Relaxed structures: P-3m1 Ta2C(01-11) on F-43m ZnS(110)

6 cells of Ta2C(01-11) on 5 of ZnS(110), with [2-1-10] along [1-11]; the film is strained by −0.1% and −2.5% in the plane and +1.2% along its normal. The learned potential PET-MAD placed the film on the substrate, for up to three pairs of terminations. DFT then relaxed up to 6 Å on each side of the interface, with the rest of the substrate held and the rest of the film rigid, and the same atoms of each slab alone.

The interface (30 C, 50 S, 60 Ta and 50 Zn atoms), relaxed in r2SCAN+rVV10:
190
Lattice="-7.595 5.3705 0 -3.7975 -10.7409 0 0 0 43.2" pbc="T T F"
S -7.597 -6.62 7.077
S -3.799 -6.62 7.077
S -7.597 -1.25 7.077
S -3.799 -1.25 7.077
S -7.597 4.121 7.077
Zn -5.699 -7.673 7.643
Zn -9.497 -2.303 7.643
Zn -5.699 -2.303 7.643
Zn -1.902 -2.303 7.643
Zn -5.699 3.068 7.643
Zn -7.593 -5.374 9.018
Zn -3.796 -5.375 9.018
Zn -7.593 -0.004 9.018
Zn -3.796 -0.004 9.018
Zn -7.593 5.366 9.018
S -5.695 -9.398 9.119
S -9.493 -4.027 9.119
S -5.695 -4.027 9.119
S -1.898 -4.027 9.119
S -5.695 1.343 9.119
Zn -5.695 -8.045 11.025
S -7.594 -6.694 10.976
S -3.796 -6.694 10.976
Zn -9.493 -2.675 11.025
Zn -5.695 -2.675 11.025
Zn -1.898 -2.675 11.025
S -7.594 -1.324 10.976
S -3.796 -1.323 10.976
Zn -5.695 2.696 11.025
S -7.594 4.047 10.976
Zn -7.595 -5.37 12.896
Zn -3.797 -5.37 12.896
S -9.494 -4.028 12.896
S -5.696 -4.028 12.896
S -1.899 -4.028 12.896
Zn -7.595 0 12.896
Zn -3.797 0 12.896
Zn 0 0 12.896
S -5.696 1.343 12.896
S -1.899 1.343 12.896
Zn -5.696 -8.056 14.795
S -7.595 -6.713 14.795
S -3.797 -6.713 14.795
Zn -9.494 -2.685 14.795
Zn -5.696 -2.685 14.795
Zn -1.899 -2.685 14.795
S -7.595 -1.343 14.795
S -3.797 -1.343 14.795
Zn -5.696 2.685 14.795
S -7.595 4.028 14.795
Zn -7.595 -5.37 16.693
Zn -3.797 -5.37 16.693
S -9.494 -4.028 16.693
S -5.696 -4.028 16.693
S -1.899 -4.028 16.693
Zn -7.595 0 16.693
Zn -3.797 0 16.693
Zn 0 0 16.693
S -5.696 1.343 16.693
S -1.899 1.343 16.693
Zn -5.696 -8.056 18.592
S -7.595 -6.713 18.592
S -3.797 -6.713 18.592
Zn -9.494 -2.685 18.592
Zn -5.696 -2.685 18.592
Zn -1.899 -2.685 18.592
S -7.595 -1.343 18.592
S -3.797 -1.343 18.592
Zn -5.696 2.685 18.592
S -7.595 4.028 18.592
S -1.929 -4.119 20.346
Zn -3.909 -5.288 20.402
Zn -7.559 0.035 20.411
S -5.629 1.274 20.415
Zn -3.735 -0.04 20.494
S -1.874 1.326 20.485
Zn -7.572 5.349 20.542
Zn -7.616 -5.386 20.57
S -9.495 -3.991 20.613
S -5.763 -3.938 20.608
Zn -2.077 -2.761 22.148
S -7.614 3.7 22.198
S -3.892 -6.586 22.268
Zn -9.485 -2.368 22.306
Zn -5.62 2.527 22.303
Zn -5.655 -8.115 22.43
S -7.505 -1.154 22.351
S -7.604 -6.809 22.484
S -3.779 -1.251 22.451
Zn -5.72 -2.624 22.611
S -4.684 -9.382 24.063
S -2.362 -3.885 24.109
Zn -7.968 0.235 24.213
Zn -2.57 -0.301 24.312
Zn -4.004 -5.633 24.362
Zn -7.491 4.455 24.371
Zn -8.735 -6.292 24.461
S -6.464 -4.064 24.638
S -4.75 1.3 24.707
S -9.258 -2.262 24.769
Ta -3.544 -7.699 26.317
Ta -8.555 -4.073 26.283
Ta -1.612 -2.324 26.283
Ta -5.974 -5.875 26.376
Ta -6.664 1.298 26.372
C -8.087 -6.183 26.49
C -6.251 -0.831 26.528
Ta -4.165 -0.507 26.454
C -5.632 -7.946 26.553
C -10.648 -4.375 26.6
C -3.714 -2.569 26.554
C -8.747 1 26.62
Ta -1.371 0.687 26.689
Ta -3.244 -4.645 26.818
Ta -5.798 -2.88 26.792
Ta -8.342 -1.075 26.794
Ta -3.894 2.495 26.768
Ta -6.446 4.286 26.769
Ta -7.979 -5.953 28.722
Ta -10.513 -4.167 28.737
Ta -5.442 -7.758 28.756
Ta -3.546 -2.378 28.766
Ta -6.098 -0.596 28.776
Ta -8.61 1.208 28.775
C -3.156 -4.501 28.945
C -5.694 -2.717 28.93
C -8.233 -0.927 28.935
C -1.262 0.863 28.901
C -3.79 2.66 28.915
C -6.32 4.45 28.932
Ta -2.774 -6.633 29.14
Ta -5.304 -4.839 29.131
Ta -7.846 -3.057 29.12
Ta -0.871 -1.25 29.127
Ta -3.397 0.539 29.126
Ta -5.93 2.317 29.116
Ta -4.912 -9.658 31.091
Ta -7.444 -7.868 31.091
Ta -9.976 -6.078 31.091
Ta -3.014 -4.288 31.091
Ta -5.545 -2.498 31.091
Ta -8.077 -0.708 31.091
C -2.623 -6.412 31.309
C -5.154 -4.622 31.309
C -7.686 -2.832 31.309
C -0.724 -1.042 31.309
C -3.256 0.748 31.309
C -5.787 2.539 31.309
Ta -4.764 -6.747 31.526
Ta -7.296 -4.957 31.526
Ta -9.828 -3.167 31.526
Ta -2.865 -1.377 31.526
Ta -5.397 0.413 31.526
Ta -7.929 2.204 31.526
Ta -2.467 -6.189 33.497
Ta -4.999 -4.399 33.497
Ta -7.53 -2.609 33.497
Ta -0.568 -0.818 33.497
Ta -3.1 0.972 33.497
Ta -5.632 2.762 33.497
C -4.603 -6.525 33.703
C -7.134 -4.734 33.703
C -9.666 -2.944 33.703
C -2.704 -1.154 33.703
C -5.236 0.636 33.703
C -7.767 2.426 33.703
Ta -4.208 -8.652 33.854
Ta -6.74 -6.861 33.854
Ta -9.271 -5.071 33.854
Ta -2.309 -3.281 33.854
Ta -4.841 -1.491 33.854
Ta -7.373 0.299 33.854
Ta -4.508 -6.389 35.821
Ta -7.04 -4.599 35.821
Ta -9.572 -2.809 35.821
Ta -2.609 -1.019 35.821
Ta -5.141 0.771 35.821
Ta -7.673 2.561 35.821
Ta -6.186 -8.762 36.127
C -4.091 -8.486 36.146
Ta -8.717 -6.972 36.127
C -6.622 -6.696 36.146
Ta -11.249 -5.182 36.127
C -9.154 -4.906 36.146
Ta -4.287 -3.392 36.127
C -2.192 -3.116 36.146
Ta -6.819 -1.601 36.127
C -4.724 -1.326 36.146
Ta -9.35 0.189 36.127
C -7.255 0.464 36.146

The strained slab of P-3m1 Ta2C(01-11) alone (30 C and 60 Ta atoms), relaxed in r2SCAN+rVV10:
90
Lattice="-7.595 5.3705 0 -3.7975 -10.7409 0 0 0 23.04" pbc="T T F"
C -5.594 -8.004 6.633
C -8.126 -6.214 6.633
C -10.657 -4.424 6.633
C -3.695 -2.634 6.633
C -6.227 -0.844 6.633
C -8.758 0.946 6.633
Ta -3.479 -7.699 6.676
Ta -6.011 -5.909 6.676
Ta -8.542 -4.119 6.676
Ta -1.58 -2.329 6.676
Ta -4.112 -0.539 6.676
Ta -6.644 1.251 6.676
Ta -3.268 -4.712 7.008
Ta -5.8 -2.921 7.008
Ta -8.332 -1.131 7.008
Ta -1.37 0.659 7.008
Ta -3.901 2.449 7.008
Ta -6.433 4.239 7.008
Ta -5.454 -7.787 8.953
Ta -7.986 -5.997 8.953
Ta -10.517 -4.207 8.953
Ta -3.555 -2.416 8.953
Ta -6.087 -0.626 8.953
Ta -8.618 1.164 8.953
C -3.165 -4.541 9.145
C -5.697 -2.751 9.145
C -8.228 -0.961 9.145
C -1.266 0.83 9.145
C -3.798 2.62 9.145
C -6.329 4.41 9.145
Ta -2.776 -6.666 9.354
Ta -5.308 -4.876 9.354
Ta -7.839 -3.086 9.354
Ta -0.877 -1.296 9.354
Ta -3.409 0.494 9.354
Ta -5.941 2.284 9.354
Ta -4.913 -9.682 11.303
Ta -7.445 -7.891 11.303
Ta -9.976 -6.101 11.303
Ta -3.014 -4.311 11.303
Ta -5.546 -2.521 11.303
Ta -8.078 -0.731 11.303
C -2.624 -6.435 11.52
C -5.155 -4.645 11.52
C -7.687 -2.855 11.52
C -0.725 -1.065 11.52
C -3.257 0.725 11.52
C -5.788 2.515 11.52
Ta -4.765 -6.771 11.738
Ta -7.297 -4.98 11.738
Ta -9.829 -3.19 11.738
Ta -2.866 -1.4 11.738
Ta -5.398 0.39 11.738
Ta -7.93 2.18 11.738
Ta -2.468 -6.212 13.708
Ta -5 -4.422 13.708
Ta -7.531 -2.632 13.708
Ta -0.569 -0.842 13.708
Ta -3.101 0.948 13.708
Ta -5.633 2.739 13.708
C -4.604 -6.548 13.914
C -7.135 -4.758 13.914
C -9.667 -2.968 13.914
C -2.705 -1.177 13.914
C -5.237 0.613 13.914
C -7.768 2.403 13.914
Ta -4.209 -8.675 14.066
Ta -6.741 -6.885 14.066
Ta -9.272 -5.095 14.066
Ta -2.31 -3.304 14.066
Ta -4.842 -1.514 14.066
Ta -7.374 0.276 14.066
Ta -4.509 -6.413 16.032
Ta -7.041 -4.623 16.032
Ta -9.573 -2.833 16.032
Ta -2.61 -1.042 16.032
Ta -5.142 0.748 16.032
Ta -7.674 2.538 16.032
Ta -6.187 -8.785 16.339
Ta -8.718 -6.995 16.339
Ta -11.25 -5.205 16.339
Ta -4.288 -3.415 16.339
Ta -6.82 -1.625 16.339
Ta -9.351 0.165 16.339
C -4.092 -8.51 16.357
C -6.623 -6.72 16.357
C -9.155 -4.929 16.357
C -2.193 -3.139 16.357
C -4.725 -1.349 16.357
C -7.256 0.441 16.357
